Relaxed structures: amorphous Hf70Y30 oxynitride with 40% N

A learned potential made each cell by melting and quenching, and DFT then relaxed it at 0 K.

A cell of the glass, with its volume free (Hf27N24O36Y12), relaxed in r2SCAN+rVV10:
99
Lattice="10.9689 0 0 0 10.9689 0 0 0 10.9689" pbc="T T T"
Hf 5.198 5.184 0.056
Hf 3.511 0.574 0.311
O 9.814 3.231 0.312
N 1.927 3.884 0.321
Hf 8.434 6.664 0.373
Y 5.384 8.446 0.658
Y 0.503 5.513 0.8
N 3.406 9.575 0.846
O 4.687 3.383 1.061
O 8.171 10.468 1.261
O 0.14 10.577 1.306
O 9.691 8.231 1.436
O 7.548 2.206 1.474
O 1.458 7.423 1.489
O 5.172 0.597 1.661
N 2.226 1.455 1.702
O 4.447 6.069 1.707
N 7.1 7.402 1.742
O 9.499 5.492 1.791
Hf 2.883 3.395 2.082
Hf 8.775 3.743 2.446
Hf 5.799 2.507 2.572
Hf 0.288 8.942 2.618
N 10.029 2.103 2.817
Hf 8.579 0.562 2.921
Hf 3.903 10.046 2.91
O 1.83 4.828 3.016
Hf 0.638 0.948 3.125
Hf 6.027 6.27 3.094
N 6.724 4.303 3.23
Y 2.938 6.954 3.192
Hf 8.306 8.35 3.246
N 4.857 8.372 3.181
N 2.105 9.352 3.706
N 10.26 10.477 3.786
O 7.134 1.68 3.911
N 4.176 2.909 3.924
N 10.14 7.839 4.174
O 9.402 4.455 4.301
O 4.484 5.684 4.359
N 7.692 10.02 4.403
N 7.194 7.144 4.594
O 1.672 1.703 4.668
O 4.806 10.889 4.659
Hf 10.702 5.961 4.975
O 1.706 6.578 5.094
Hf 5.626 4.128 5.219
Y 2.592 4.511 5.282
Y 5.708 8.715 5.376
Hf 3.527 1.401 5.475
Hf 6.784 0.579 5.55
O 0.502 4.067 5.848
Hf 2.214 9.036 5.794
Hf 9.939 9.473 5.777
O 5.449 2.119 6.23
O 3.838 8.058 6.232
Hf 9.07 3.812 6.287
O 8.303 1.608 6.364
Hf 7.714 6.616 6.495
N 7.174 4.46 6.602
O 4.425 4.836 6.732
N 9.659 5.848 6.709
N 2.59 10.874 6.746
O 2.942 2.798 6.797
Y 0.859 2.182 6.886
N 0.554 8.726 6.893
O 10.528 0.236 7.03
N 8.665 8.551 7.037
O 6.154 10.349 7.118
N 6.209 7.441 7.607
Y 4.181 6.758 7.998
N 9.754 3.064 8.109
Hf 9.042 1.17 8.216
Y 5.609 3.113 8.205
Hf 1.012 10.226 8.438
Y 4.258 10.528 8.4
Y 10.419 7.253 8.487
Hf 7.289 8.954 8.528
O 2.949 8.813 8.75
O 1.249 2.703 8.954
O 7.465 2.328 9.274
Hf 2.3 4.287 9.399
O 4.325 4.449 9.363
O 8.195 10.714 9.44
N 1.681 6.221 9.545
O 10.539 0.419 9.581
O 2.312 0.297 9.706
O 4.834 1.35 9.695
Hf 8.81 3.948 9.78
N 8.577 8.122 9.916
N 0.414 8.861 9.885
O 5.802 9.745 9.922
O 9.891 5.67 10.063
O 4.505 6.995 10.258
Hf 2.205 8.054 10.472
N 7.177 5.083 10.601
Y 6.781 0.778 10.802
Hf 9.661 9.736 10.806
Y 0.587 1.869 10.904

A cell of the glass, with its volume free (Hf27N24O36Y12), relaxed in r2SCAN+rVV10:
99
Lattice="11.0625 0 0 0 11.0625 0 0 0 11.0625" pbc="T T T"
Hf 2.521 5.147 0.071
N 7.115 6.543 0.083
Hf 0.404 8.179 0.124
Y 2.86 10.029 0.223
O 4.876 8.85 0.266
O 6.785 1.049 0.531
N 2.877 2.943 0.477
O 4.388 0.41 0.56
Hf 4.881 2.343 0.769
N 9.822 7.277 0.773
Y 5.132 6.729 1.039
O 2.219 7.811 1.006
Hf 8.895 11.06 1.02
N 0.743 5.026 1.116
Hf 6.029 10.296 1.129
N 10.693 10.005 1.333
Hf 9.786 5.239 1.374
O 3.65 5.387 1.746
N 7.894 9.482 2.129
Y 1.396 3.084 2.272
O 2.589 10.323 2.364
Hf 9.612 8.399 2.535
O 8.627 1.2 2.608
O 5.03 2.395 2.815
O 10.167 3.932 2.947
Y 2.035 6.387 2.953
O 5.325 7.799 2.963
O 5.559 10.558 3.044
Hf 0.771 10.405 3.099
O 0.578 8.076 3.151
N 8.559 6.879 3.428
N 0.55 1.319 3.485
Hf 7.014 8.232 3.837
O 2.51 4.169 3.893
Y 3.83 9.463 3.918
Hf 9.771 2.201 3.997
Y 6.866 0.93 4.085
O 10.142 9.633 4.311
Hf 4.229 3.202 4.496
O 8.006 3.357 4.594
O 3.256 7.295 4.612
Y 9.543 5.277 4.666
O 0.581 6.078 4.812
N 1.725 9.845 5.14
O 7.282 9.92 5.055
O 5.375 4.673 5.217
Hf 0.424 8.15 5.246
O 8.812 1.003 5.377
N 10.824 2.962 5.73
Y 1.277 1.015 5.792
O 5.732 2.048 5.76
Hf 4.614 6.493 5.796
N 6.416 7.521 5.781
N 3.041 2.404 5.95
N 4.453 10.322 5.91
Y 1.51 4.373 6.104
Hf 9.15 10.146 6.128
Hf 7.032 3.664 6.371
N 9.658 8.04 6.446
O 8.584 5.022 6.496
Hf 6.114 9.431 6.816
O 3.371 5.414 7.023
Hf 4.284 1.132 7.123
O 1.397 7.974 7.126
Hf 2.845 9.526 7.101
N 10.56 0.141 7.214
Hf 9.82 2.079 7.259
Hf 7.67 6.636 7.316
O 4.191 7.841 7.355
O 0.476 5.646 7.604
O 7.731 10.45 7.554
O 2.411 0.323 7.657
O 7.841 2.429 7.803
N 6.47 5.082 7.943
Hf 10.585 7.465 8.177
Hf 2.455 6.617 8.471
N 5.113 10.337 8.505
O 6.744 8.066 8.551
N 0.159 2.326 8.765
Y 4.568 4.345 8.829
N 4.309 2.116 8.923
N 8.962 6.453 8.987
N 2.219 4.313 9.247
O 2.77 8.804 9.206
Hf 10.902 0.078 9.282
Y 7.033 0.603 9.267
Hf 4.868 8.416 9.328
Y 10.928 4.498 9.43
N 10.47 9.036 9.547
Hf 2.316 2.233 9.574
N 3.977 6.395 9.942
O 0.924 6.682 9.853
Hf 7.49 4.931 10.037
O 9.236 0.687 10.168
O 1.536 0.412 10.326
Hf 8.33 7.95 10.393
O 5.847 3.848 10.742
O 7.506 9.845 10.656
N 9.165 4.208 10.886

A cell of the glass, with its volume free (Hf29N25O37Y11), relaxed in r2SCAN+rVV10:
102
Lattice="11.199 0 0 0 11.199 0 0 0 11.199" pbc="T T T"
Hf 10.06 10.543 0.014
Hf 1.877 1.892 0.153
Hf 7.427 1.512 0.408
N 5.45 6.046 0.425
O 2.631 9.396 0.487
O 6.385 3.204 0.583
N 5.408 9.117 0.595
Hf 1.238 5.118 0.743
Hf 4.486 10.96 0.768
N 0.593 0.315 0.885
O 8.261 5.564 0.86
O 9.135 2.758 1.138
N 10.68 8.844 1.175
O 8.829 0.228 1.517
Y 3.681 7.445 1.548
O 6.158 0.585 1.606
O 3.467 1.523 1.594
O 0.851 3.09 1.622
O 8.203 7.926 1.804
Hf 1.179 9.731 1.936
Y 7.245 9.846 1.926
Y 4.37 3.749 1.978
Hf 9.592 4.609 2.25
N 11.183 5.864 2.287
Hf 6.809 6.314 2.325
O 2.795 5.273 2.357
Y 10.508 1.468 2.557
Hf 10.063 7.562 2.734
O 3.937 10.381 2.749
O 2.083 8.172 2.846
O 5.789 4.893 3.248
N 5.403 7.534 3.318
Hf 2.971 0.828 3.462
N 8.627 5.981 3.478
N 1.067 11.165 3.717
O 3.202 2.846 3.774
Y 1.396 4.258 3.839
N 10.294 3.432 3.908
O 6.702 10.307 4.02
N 10.665 8.52 4.389
Hf 5.049 9.226 4.374
O 9.461 0.685 4.598
Y 1.735 7.896 4.923
Hf 10.811 10.437 4.99
O 3.873 0.628 5.202
O 0.802 5.916 5.22
Hf 5.465 6.087 5.178
Y 9.761 5.935 5.426
Hf 9.533 2.618 5.635
N 3.358 9.218 5.615
O 5.438 4.172 5.726
Y 7.43 11.179 5.874
Y 3.929 2.728 6.009
O 1.977 3.747 6.018
O 7.665 2.097 6.067
N 3.667 6.492 6.12
N 5.959 8.298 6.066
O 6.976 5.945 6.613
Hf 2.533 10.829 6.604
O 9.091 4.281 6.674
N 0.535 10.308 6.761
O 10.897 1.947 6.964
Hf 1.946 5.647 6.964
N 9.437 7.358 7.122
Y 6.84 3.789 7.347
Hf 4.269 8.266 7.259
O 1.299 7.558 7.413
Hf 7.47 7.624 7.5
N 8.924 10.384 7.524
N 2.739 1.442 7.608
O 6.148 11.186 7.619
O 5.214 2.425 7.824
O 0.3 4.716 7.816
Hf 1.331 2.889 7.944
Hf 10.865 8.586 7.951
Hf 10.426 0.424 8.316
N 3.408 9.983 8.29
O 2.779 4.476 8.466
Hf 4.561 0.802 8.662
Y 9.783 5.522 8.71
O 6.302 8.911 8.674
O 4.353 7.168 9.14
Hf 7.513 10.631 9.095
O 5.606 4.615 9.187
O 8.417 3.771 9.475
N 0.089 10.172 9.473
N 7.682 6.693 9.595
O 10.501 7.486 9.639
N 0.537 2.094 9.691
N 8.988 0.887 9.937
Hf 3.847 5.295 9.946
Hf 2.14 10.17 9.891
O 6.089 0.586 10.236
Hf 5.911 7.825 10.33
N 3.251 0.586 10.393
Hf 10.031 2.982 10.506
Hf 6.945 4.83 10.624
N 8.266 9.375 10.663
N 10.738 4.813 10.819
Hf 9.051 7.548 11.005
O 2.477 6.435 11.056
O 2.949 3.793 11.197

A cell of the glass, with its volume free (Hf27N24O36Y12), relaxed in r2SCAN+rVV10:
99
Lattice="10.9843 0 0 0 10.9843 0 0 0 10.9843" pbc="T T T"
O 6.877 4.612 0.046
Hf 8.234 0.449 0.124
N 2.284 6.705 0.178
Y 3.013 0.466 0.346
Y 2.783 4.505 0.252
Y 0.026 6.217 0.446
Hf 5.561 2.874 0.691
Hf 5.468 6.03 0.689
N 9.111 7.277 0.95
O 7.976 9.593 0.923
N 10.289 0.271 1.037
O 10.306 3.78 0.961
O 1.573 2.245 1.16
Y 5.655 9.455 1.324
Hf 10.182 9.126 1.456
N 4.439 4.426 1.735
Hf 2.702 8.029 1.723
N 4.839 1.148 1.787
O 8.072 1.353 1.921
O 1.318 5.15 2.081
O 0.599 7.746 2.138
O 2.502 10.092 2.121
O 6.996 5.88 2.216
N 4.692 7.512 2.241
Y 8.345 3.918 2.251
O 6.396 3.101 2.6
Hf 0.759 3.378 2.741
Hf 8.471 7.047 2.967
Hf 9.772 0.756 3.241
Hf 6.481 1.028 3.234
N 9.279 8.97 3.342
Hf 4.357 3.072 3.43
O 9.698 5.596 3.508
N 6.046 9.997 3.457
N 9.927 2.778 3.602
Hf 2.258 0.309 3.651
N 2.44 2.375 3.752
Y 5.57 5.873 3.881
O 2.571 7.67 3.883
Y 0.776 6.538 3.989
N 0.436 0.14 4.352
O 8.213 0.476 4.469
Y 4.426 8.64 4.481
O 0.906 4.421 4.591
O 7.542 4.431 4.583
N 7.102 7.431 4.578
Hf 7.699 9.461 4.563
N 5.597 1.965 4.804
N 4.15 4.326 5.061
O 3.164 10.382 5.176
Hf 9.606 4.131 5.304
Hf 2.29 3.395 5.613
O 4.891 7.196 6.047
Hf 6.382 3.553 6.079
O 6.419 9.882 6.246
Y 4.743 0.54 6.266
N 10.489 5.79 6.471
Y 0.974 10.981 6.504
O 2.615 1.599 6.635
O 8.777 8.524 6.568
N 0.084 2.877 6.703
Hf 6.828 7.262 6.67
N 8.276 3.36 6.832
N 6.383 5.37 7.317
O 9.896 0.054 7.366
O 5.153 2.553 7.531
O 2.48 4.232 7.541
Hf 7.947 10.096 7.645
Hf 10.231 7.386 7.676
Hf 9.467 2.069 7.761
Y 4.197 5.739 7.752
O 7.42 0.995 7.943
O 0.645 9.102 7.918
Hf 0.433 4.532 8
N 4.246 0.034 8.44
O 3.643 7.827 8.383
O 6.704 8.529 8.375
Hf 2.751 2.204 8.637
O 0.725 6.413 8.905
N 8.809 6.692 8.934
Y 7.815 4.693 8.98
Hf 5.71 1.335 9.096
O 9.915 3.646 9.134
Hf 4.855 9.238 9.235
N 1.389 0.868 9.463
O 8.836 9.743 9.475
Hf 10.869 10.37 9.465
O 9.604 1.207 9.727
O 1.429 3.557 9.704
Hf 2.041 8.009 9.677
O 4.451 5.396 9.974
N 4.114 2.365 10.208
Hf 8.045 8.028 10.322
O 6.255 10.594 10.252
O 7.072 2.106 10.476
N 0.33 8.793 10.626
Hf 0.066 2.309 10.724
O 6.115 7.765 10.762
N 3.545 9.209 10.841

A cell of the glass, with its volume free (Hf27N24O36Y12), relaxed in r2SCAN+rVV10:
99
Lattice="11.0913 0 0 0 11.0913 0 0 0 11.0913" pbc="T T T"
N 6.968 6.044 0.047
Hf 5.172 4.894 0.097
Hf 1.83 4.603 0.313
O 10.239 0.309 0.419
Hf 9.814 2.277 0.354
N 10.631 4.492 0.416
Y 10.637 6.992 0.39
Hf 3.059 1.664 0.839
Y 1.027 10.12 0.906
Hf 6.31 1.653 1.017
O 5.599 8.436 1.037
Hf 8.843 10.006 1.2
Y 3.536 7.525 1.285
O 3.558 5.249 1.454
O 5.904 3.542 1.565
N 10.465 8.864 1.697
O 2.02 3.135 1.838
Hf 7.1 7.132 1.849
N 7.694 0.561 2.09
O 2.098 0.428 2.309
N 10.143 2.534 2.329
O 4.64 1.353 2.387
O 0.253 6.226 2.474
Hf 10.084 4.623 2.616
N 8.598 6.056 2.791
O 7.98 8.852 2.768
N 5.757 6.399 3.139
Y 4.204 3.885 3.236
N 2.655 7.592 3.295
Hf 8.685 1.843 3.567
O 4.583 9.562 3.629
Y 0.923 2.059 3.683
Y 9.985 7.965 3.692
Y 6.625 10.198 3.732
Hf 3.567 0.218 3.77
Hf 1.545 6.086 4.092
O 0.278 4.225 4.21
O 8.516 3.737 4.281
O 3.031 2.234 4.406
Hf 7.198 5.453 4.385
Hf 4.238 7.567 4.52
O 7.409 0.806 4.779
O 10.169 1.377 4.78
O 5.821 3.874 4.941
N 3.357 5.375 4.88
O 1.98 11.052 5.013
O 10.532 9.662 5.084
N 0.52 7.301 5.279
O 4.633 0.575 5.554
O 8.741 6.483 5.575
N 5.944 6.453 5.859
N 6.938 9.465 5.903
Hf 1.362 9.222 6.03
Y 6.246 2.034 6.115
Y 10.065 3.414 6.123
N 3.353 8.626 6.13
Y 9.058 10.781 6.196
Hf 4.596 5.011 6.399
Hf 2.682 1.322 6.495
O 1.125 2.59 6.513
Hf 7.413 7.664 6.595
O 8.497 1.925 6.715
Hf 10.623 6.9 6.98
Y 4.929 9.908 6.954
N 3.866 3.06 7.196
N 0.076 4.995 7.295
O 9.235 8.445 7.289
O 1.205 10.997 7.48
Hf 1.965 4.245 7.571
O 3.267 5.816 7.716
O 0.943 8.108 7.774
O 3.742 0.525 8.125
O 6.348 1.599 8.274
N 8.689 4.018 8.358
O 7.045 7.217 8.533
N 9.28 11.001 8.524
Hf 8.39 1.925 8.709
Hf 4.695 2.504 9.048
Y 2.825 7.525 8.997
N 4.73 9.065 9.023
Hf 0.224 0.384 9.193
Hf 9.355 9.08 9.194
N 5.782 4.234 9.294
Hf 10.536 4.462 9.292
Hf 7.484 5.378 9.257
O 9.838 6.558 9.371
N 10.434 2.274 9.454
N 1.539 4.131 9.468
Hf 3.689 10.625 9.903
O 0.033 9.458 9.976
Hf 6.059 8.063 10.209
O 4.422 6.67 10.384
N 1.935 0.664 10.53
N 4.846 0.948 10.795
O 7.881 2.194 10.817
O 3.659 3.343 10.794
N 8.031 8.949 10.762
O 1.659 6.628 11.023
O 2.777 9.141 11.039

A cell of the glass, with its volume free (Hf27N24O36Y12), relaxed in r2SCAN+rVV10:
99
Lattice="11.0884 0 0 0 11.0884 0 0 0 11.0884" pbc="T T T"
Hf 6.537 10.364 0.035
Hf 5.001 2.02 0.112
N 8.526 9.708 0.354
O 1.044 2.924 0.524
Y 7.106 4.701 0.541
O 8.903 3.45 0.619
Hf 3.982 5.546 1.035
N 3.285 1.012 1.151
O 10.289 7.516 1.232
N 2.847 7.823 1.208
O 5.078 9.399 1.203
N 4.748 3.681 1.326
Hf 2.485 9.923 1.282
Hf 9.93 10.915 1.448
N 6.372 0.861 1.546
Hf 1.002 6.609 1.558
Hf 10.576 3.276 1.738
Y 8.218 7.718 1.812
Hf 2.669 2.912 2.032
N 2.272 4.966 2.027
O 0.72 10.516 2.002
O 9.435 1.577 2.353
O 10.645 5.096 2.498
O 7.66 5.628 2.498
N 4.824 6.178 2.725
Hf 4.583 0.434 2.78
Hf 4.679 8.183 2.943
O 0.895 2.497 3.039
O 8.753 10.28 3.098
Hf 7.61 1.14 3.279
N 3.374 9.963 3.45
O 1.202 7.161 3.648
Hf 6.224 4.977 3.716
N 3.61 1.97 3.762
N 6.51 8.34 3.765
N 6.98 2.996 4.045
Y 1.594 0.819 4.101
Y 2.902 5.679 4.074
O 5.885 0.467 4.406
Y 10.643 5.806 4.583
O 3.874 7.537 5.018
Hf 9.378 10.073 4.979
N 4.559 4.44 5.126
Y 1.816 8.745 5.118
Hf 5.078 2.402 5.217
N 9.504 7.886 5.336
N 0.263 10.518 5.266
N 8.742 1.007 5.379
O 6.834 5.795 5.416
O 1.425 4.911 5.465
Hf 7.423 7.733 5.461
Y 5.042 9.629 5.748
Hf 8.193 2.975 5.753
O 1.172 2.008 5.925
N 9.532 4.457 5.91
O 7.506 9.745 5.969
Hf 2.425 3.573 6.629
Hf 4.959 6.013 6.553
Hf 10.993 0.814 6.847
N 4.016 2.263 6.948
O 5.906 7.824 6.919
O 3.109 9.953 6.864
N 1.133 7.948 7.015
N 6.743 2.451 7.095
Hf 7.521 0.355 7.183
Hf 10.227 8.033 7.33
O 5.653 10.929 7.294
O 9.626 10.268 7.422
Hf 10.297 4.216 7.738
N 3.634 4.954 7.719
O 9.696 2.157 7.787
O 6.214 5.359 8.075
O 10.701 6.176 8.085
O 1.144 3.782 8.18
O 1.25 0.34 8.271
Y 3.936 0.475 8.324
Hf 5.197 3.501 8.321
Hf 1.8 9.323 8.432
Y 1.843 6.045 8.623
O 8.546 7.818 8.575
O 3.082 7.822 8.888
O 7.839 0.242 9.208
O 9.123 4.445 9.303
Hf 6.701 7.053 9.269
O 10.984 8.803 9.273
O 3.744 2.426 9.621
Hf 9.465 10.154 9.649
Y 8.603 2.364 9.82
O 5.926 8.862 9.792
O 5.349 0.386 10.023
O 6.417 3.097 10.056
Y 9.87 6.578 10.177
Y 1.529 1.26 10.336
N 2.622 10.108 10.309
N 4.971 6.384 10.507
Hf 4.102 8.226 10.537
N 10.344 0.614 10.641
O 0.937 6.071 10.673
N 7.775 6.649 10.947
